Relaxed surfaces of TiAuCu2 (Pmmn)

Miller indices refer to the conventional cell with roughly a = 5.5 Å, b = 4.4 Å, c = 4.6 Å. A slab's termination, or an adsorbate's site, needn't be the most stable one. Unless it was free, the lattice is the bulk crystal's, which may come from another functional.

A (201) slab (12 Au, 24 Cu and 12 Ti atoms), relaxed in r2SCAN:
48
Lattice="4.4347 0 0 0 10.6408 0 0 0 27.3858" pbc="T T F"
Au 3.326 3.444 7.409
Cu 3.326 6.055 7.537
Ti 3.326 8.819 7.513
Cu 3.326 0.804 7.584
Au 1.109 7.479 8.015
Cu 1.109 4.887 8.148
Cu 1.109 10.21 8.102
Ti 1.109 2.139 8.163
Ti 3.326 4.746 9.722
Cu 3.326 7.391 9.729
Au 3.326 10.091 9.819
Cu 3.326 2.08 9.852
Ti 1.109 8.752 10.445
Cu 1.109 0.834 10.506
Au 1.109 3.47 10.522
Cu 1.109 6.167 10.473
Cu 3.326 3.561 12.135
Au 3.326 6.249 12.088
Ti 3.326 0.921 12.183
Cu 3.326 8.865 12.16
Cu 1.109 2.322 12.878
Ti 1.109 4.978 12.898
Cu 1.109 7.626 12.879
Au 1.109 10.238 12.889
Au 3.326 2.387 14.497
Cu 3.326 5 14.507
Ti 3.326 7.647 14.487
Cu 3.326 10.303 14.507
Ti 1.109 1.064 15.203
Cu 1.109 3.761 15.226
Au 1.109 6.377 15.297
Cu 1.109 9.064 15.251
Cu 3.326 1.151 16.88
Ti 3.326 3.873 16.94
Cu 3.326 6.459 16.913
Au 3.326 9.156 16.864
Cu 1.109 10.546 17.534
Au 1.109 2.534 17.567
Cu 1.109 5.234 17.657
Ti 1.109 7.88 17.664
Cu 3.326 7.739 19.238
Ti 3.326 10.486 19.223
Cu 3.326 2.416 19.283
Au 3.326 5.147 19.371
Cu 1.109 1.181 19.802
Cu 1.109 6.571 19.849
Ti 1.109 3.807 19.873
Au 1.109 9.181 19.978

A (100) slab (8 Au, 16 Cu and 8 Ti atoms), relaxed in r2SCAN:
32
Lattice="4.4347 0 0 0 9.0628 0 0 0 25.8586" pbc="T T F"
Cu 1.109 3.929 7.602
Cu 3.326 5.215 7.671
Au 3.326 2.903 8.664
Ti 1.109 6.139 8.822
Au 3.326 7.611 8.757
Ti 1.109 1.493 8.889
Cu 1.109 3.814 10.149
Cu 3.326 0.697 10.161
Cu 3.326 5.22 10.187
Cu 1.109 8.357 10.189
Ti 3.326 3.006 11.456
Au 1.109 6.031 11.54
Ti 3.326 7.549 11.498
Au 1.109 1.523 11.58
Cu 3.326 0.72 12.909
Cu 1.109 3.812 12.95
Cu 3.326 5.258 12.918
Cu 1.109 8.336 12.941
Au 3.326 3.009 14.279
Au 3.326 7.563 14.319
Ti 1.109 1.525 14.403
Ti 1.109 6.045 14.361
Cu 3.326 0.718 15.71
Cu 1.109 3.834 15.698
Cu 3.326 5.238 15.67
Cu 1.109 8.374 15.672
Ti 3.326 3.038 16.97
Ti 3.326 7.456 17.037
Au 1.109 5.983 17.102
Au 1.109 1.628 17.194
Cu 1.109 8.38 18.188
Cu 3.326 0.602 18.258

A (001) slab (8 Au, 16 Cu and 8 Ti atoms, net moment 3.9 μB), relaxed in r2SCAN:
32
Lattice="4.4347 0 0 0 5.576 0 0 0 31.3552" pbc="T T F"
Cu 1.109 0.012 7.429
Cu 1.109 2.776 7.429
Au 3.326 1.394 7.998
Ti 3.326 4.182 8.105
Ti 1.109 1.394 9.598
Au 1.109 4.182 9.733
Cu 3.326 0.015 10.394
Cu 3.326 2.773 10.394
Cu 1.109 0.031 11.902
Cu 1.109 2.757 11.902
Au 3.326 1.394 12.63
Ti 3.326 4.182 12.663
Ti 1.109 1.394 14.177
Au 1.109 4.182 14.188
Cu 3.326 2.791 14.938
Cu 3.326 5.573 14.938
Cu 1.109 0.003 16.417
Cu 1.109 2.785 16.417
Au 3.326 1.394 17.167
Ti 3.326 4.182 17.178
Ti 1.109 1.394 18.692
Au 1.109 4.182 18.725
Cu 3.326 2.819 19.453
Cu 3.326 5.545 19.453
Cu 1.109 2.803 20.961
Cu 1.109 5.561 20.961
Au 3.326 1.394 21.622
Ti 3.326 4.182 21.757
Ti 1.109 1.394 23.25
Au 1.109 4.182 23.357
Cu 3.326 2.8 23.926
Cu 3.326 5.564 23.926

A (010) slab (12 Au, 24 Cu and 12 Ti atoms), relaxed in r2SCAN:
48
Lattice="5.576 0 0 0 9.0628 0 0 0 25.7867" pbc="T T F"
Au 1.394 1.522 7.358
Ti 4.182 1.556 7.365
Cu 0.01 3.808 7.378
Cu 2.778 3.808 7.378
Au 1.394 6.054 7.358
Ti 4.182 6.087 7.365
Cu 0.01 8.34 7.378
Cu 2.778 8.34 7.378
Cu 2.797 0.707 9.581
Cu 5.567 0.707 9.581
Ti 1.394 2.994 9.564
Au 4.182 3.003 9.565
Cu 2.797 5.239 9.581
Cu 5.567 5.239 9.581
Ti 1.394 7.526 9.564
Au 4.182 7.534 9.565
Au 1.394 1.48 11.789
Ti 4.182 1.503 11.799
Cu 0.001 3.787 11.777
Cu 2.787 3.787 11.777
Au 1.394 6.012 11.789
Ti 4.182 6.034 11.799
Cu 0.001 8.319 11.777
Cu 2.787 8.319 11.777
Cu 2.789 0.744 14.01
Cu 5.575 0.744 14.01
Ti 1.394 3.028 13.987
Au 4.182 3.051 13.997
Cu 2.789 5.276 14.01
Cu 5.575 5.276 14.01
Ti 1.394 7.56 13.987
Au 4.182 7.583 13.997
Au 1.394 1.528 16.222
Ti 4.182 1.537 16.223
Cu 0.009 3.824 16.206
Cu 2.779 3.824 16.206
Au 1.394 6.06 16.222
Ti 4.182 6.069 16.223
Cu 0.009 8.355 16.206
Cu 2.779 8.355 16.206
Cu 2.798 0.723 18.409
Cu 5.566 0.723 18.409
Ti 1.394 2.976 18.421
Au 4.182 3.009 18.429
Cu 2.798 5.255 18.409
Cu 5.566 5.255 18.409
Ti 1.394 7.507 18.421
Au 4.182 7.541 18.429
